Relaxed structures: Hg0.5Mg0.5Te/CdS0.1875Te0.8125 on CdS0.1875Te0.8125(001)

Each layer is strained to the substrate's lattice, and an alloy is one quasirandom cell.

Bulk Hg0.5Mg0.5Te, strained in its (001) plane (8 Hg, 8 Mg and 16 Te atoms), relaxed in r2SCAN+rVV10:
32
Lattice="9.0552 0 0 0 9.0552 0 0 0 13.2348" pbc="T T T"
Mg 4.527 0.002 0.799
Mg 4.532 4.534 0.803
Mg 9.052 4.528 0.836
Hg 9.043 9.049 0.816
Te 2.273 4.524 2.422
Te 6.785 4.567 2.441
Te 6.747 9.028 2.475
Te 2.288 9.053 2.453
Hg 2.267 2.267 4.128
Hg 6.779 2.275 4.117
Hg 2.28 6.782 4.136
Mg 6.787 6.786 4.111
Te 4.525 2.289 5.821
Te 9.049 2.27 5.791
Te 4.572 6.747 5.791
Te 9.029 6.796 5.759
Hg 4.539 9.039 7.446
Mg 4.533 4.53 7.469
Hg 9.045 4.542 7.463
Hg 9.054 9.052 7.455
Te 6.752 4.535 9.138
Te 2.291 4.567 9.104
Te 2.269 9.024 9.129
Te 6.796 9.046 9.16
Mg 6.791 2.269 10.741
Hg 2.272 2.271 10.764
Mg 2.265 6.783 10.783
Mg 6.786 6.786 10.778
Te 4.576 2.267 12.431
Te 9.022 2.297 12.406
Te 9.053 6.744 12.384
Te 4.524 6.796 12.409

Bulk CdS0.1875Te0.8125, strained in its (001) plane (CdS0.1875Te0.8125), relaxed in r2SCAN+rVV10:
{"group": "C2", "cell": {"a": 12.806, "b": 12.806, "c": 12.78, "beta": 90.0}, "sites": [["Cd", "4c", 0.1087, 0.1248, 0.8759], ["Cd", "4c", 0.1162, 0.1164, 0.3635], ["Cd", "4c", 0.1169, 0.8846, 0.1356], ["Cd", "4c", 0.117, 0.8849, 0.639], ["Cd", "4c", 0.1174, 0.3638, 0.1106], ["Cd", "4c", 0.1265, 0.3741, 0.6221], ["Cd", "4c", 0.1266, 0.6255, 0.8785], ["Cd", "4c", 0.1269, 0.6258, 0.3749], ["S", "2a", 0, 0.2426, 0], ["S", "4c", 0.001, 0.0037, 0.7542], ["Te", "2a", 0, 0.7566, 0], ["Te", "2b", 0, 0.2437, 0.5], ["Te", "2b", 0, 0.7567, 0.5], ["Te", "4c", 0.0011, 0.4965, 0.246], ["Te", "4c", 0.2433, 0.0003, 0.5003], ["Te", "4c", 0.2442, 0.9991, 0.9983], ["Te", "4c", 0.247, 0.251, 0.2477], ["Te", "4c", 0.247, 0.2496, 0.7553]]}

A superlattice of the two layers (24 Cd, 12 Hg, 12 Mg, 5 S and 43 Te atoms), relaxed in r2SCAN:
96
Lattice="9.0552 0 0 0 9.0552 0 0 0 39.0121" pbc="T T T"
Mg 0.03 4.271 0.69
Hg 9.054 0.069 0.829
Mg 4.55 0.022 0.887
Mg 4.51 4.516 0.881
Te 2.215 4.495 2.42
Te 6.853 4.542 2.379
Te 2.286 0.034 2.483
Te 6.785 0.006 2.508
Hg 6.786 2.322 4.143
Hg 2.233 6.774 4.108
Mg 6.824 6.758 4.069
Hg 2.27 2.29 4.178
Te 4.575 6.745 5.726
Te 4.536 2.298 5.847
Te 9.048 2.274 5.832
Te 9.016 6.792 5.776
Hg 4.541 9.013 7.432
Hg 9.047 4.55 7.498
Mg 4.53 4.562 7.45
Hg 9.053 9.046 7.483
Te 6.733 4.533 9.139
Te 2.308 4.578 9.115
Te 2.28 9.017 9.147
Te 6.784 9.039 9.175
Mg 6.786 2.27 10.743
Hg 2.277 2.278 10.78
Mg 2.267 6.78 10.806
Mg 6.778 6.774 10.773
Te 4.588 2.281 12.447
Te 9.012 2.309 12.416
Te 9.04 6.723 12.38
Te 4.533 6.78 12.414
Hg 9.042 9.037 14.036
Mg 4.535 9.05 14.011
Mg 4.569 4.54 14.07
Mg 9.022 4.533 14.098
Te 2.277 4.546 15.631
Te 2.299 9.043 15.655
Te 6.74 8.99 15.695
Te 6.785 4.574 15.755
Hg 2.264 2.28 17.302
Hg 6.781 2.214 17.356
Hg 2.309 6.78 17.364
Mg 6.771 6.813 17.418
Te 0.021 2.24 19.001
Te 4.496 2.242 19.03
Te -0.001 6.839 18.999
Te 4.544 6.83 19.099
Cd 9.029 4.543 20.604
Cd 0.164 0.009 20.734
Cd 4.541 4.5 20.692
Cd 4.357 0.049 20.811
S 2.226 0.047 22.278
Te 6.822 0.05 22.254
Te 2.222 4.493 22.286
Te 6.823 4.485 22.356
Cd 2.241 6.947 23.694
Cd 2.112 2.121 23.851
Cd 6.802 6.842 23.899
Cd 6.971 2.208 24.054
Te 4.478 2.206 25.426
Te 4.458 6.857 25.442
S 0.076 2.195 25.468
Te 0.064 6.838 25.475
Cd 0.037 4.362 26.881
Cd 4.508 4.524 27.007
Cd 0.146 0.139 27.055
Cd 4.362 0.017 27.186
S 2.222 0.027 28.608
Te 6.814 0.025 28.595
Te 2.233 4.517 28.638
Te 6.83 4.511 28.615
Cd 2.257 2.109 30.12
Cd 2.246 6.964 30.094
Cd 6.787 2.244 30.308
Cd 6.798 6.821 30.273
Te 0.059 2.2 31.878
Te 4.459 2.197 31.873
Te 0.058 6.871 31.872
Te 4.463 6.869 31.879
Cd 0.046 4.54 33.426
Cd 4.476 4.519 33.452
Cd 0.152 0.006 33.651
Cd 4.36 0.028 33.679
Te 6.804 0.034 35.14
Te 6.805 4.481 35.066
S 2.237 0.05 35.174
Te 2.244 4.503 35.161
Cd 2.259 6.957 36.586
Cd 2.116 2.129 36.738
Cd 6.785 6.765 36.701
Cd 6.957 2.272 36.844
S 0.034 2.252 38.291
Te 4.505 2.254 38.292
Te 0.034 6.741 38.303
Te 4.488 6.812 38.323
